Relaxed surfaces of LaB2N3 (P21)

Miller indices refer to the conventional cell with roughly a = 3.7 Å, b = 4.4 Å, c = 8.8 Å, beta = 92.7°. A slab's termination, or an adsorbate's site, needn't be the most stable one. Unless it was free, the lattice is the bulk crystal's, which may come from another functional.

A (10-1) slab (12 B, 6 La and 18 N atoms), relaxed in r2SCAN with the first 12 atoms held:
36
Lattice="4.4076 0 0 0 9.2383 0 0 0 25.3339" pbc="T T F"
La 4.294 6.518 11.461
N 3.958 4.169 12.037
B 4.406 2.817 12.331
N 1.431 2.656 12.4
N 3.625 1.56 12.538
B 2.164 1.453 12.592
B 4.367 0.313 12.742
N 1.421 0.207 12.796
N 3.635 8.349 12.934
B 2.202 8.188 13.003
N 1.754 6.835 13.297
La 2.09 4.487 13.873
La 4.272 5.341 7.956
N 1.557 1.722 8.643
B 2.285 0.525 8.745
N 3.753 0.598 8.746
B 0.142 1.88 8.666
N 4.118 3.295 8.768
N 1.539 8.478 8.892
B 0.075 8.587 8.911
B 2.3 7.227 9.1
N 1.842 5.834 9.237
N 3.744 7.364 9.153
La 2.061 3.443 10.132
La 4.264 7.562 15.202
N 4.046 5.171 16.097
N 1.54 3.641 16.181
B 0.096 3.778 16.234
B 2.279 2.418 16.423
N 3.743 2.527 16.442
B 0.081 1.241 16.589
N 1.549 1.168 16.588
N 1.914 7.71 16.566
N 3.761 0.044 16.691
B 2.345 9.125 16.668
La 2.069 5.664 17.378

A (001) slab (8 B, 4 La and 12 N atoms), relaxed in r2SCAN:
24
Lattice="3.7462 0 0 0 4.4076 0 0 0 31.3017" pbc="T T F"
N 1.393 1.65 7.94
La 3.358 0.034 8.031
B 1.528 2.195 9.265
N 1.451 3.634 9.442
N 1.831 1.416 10.515
B 1.743 4.36 10.635
B 2.092 2.157 11.749
N 2.015 3.618 11.872
N 2.348 1.426 12.94
B 2.269 4.403 13.121
La 0.448 2.093 14.379
N 2.356 3.956 14.503
N 0.432 1.752 16.799
La 2.34 4.297 16.923
B 0.519 2.199 18.18
N 0.441 3.63 18.362
N 0.773 1.414 19.43
B 0.697 4.361 19.552
B 1.046 2.156 20.666
N 0.957 3.619 20.787
N 1.337 1.431 21.86
B 1.261 4.399 22.036
La 3.177 2.238 23.271
N 1.395 3.853 23.361
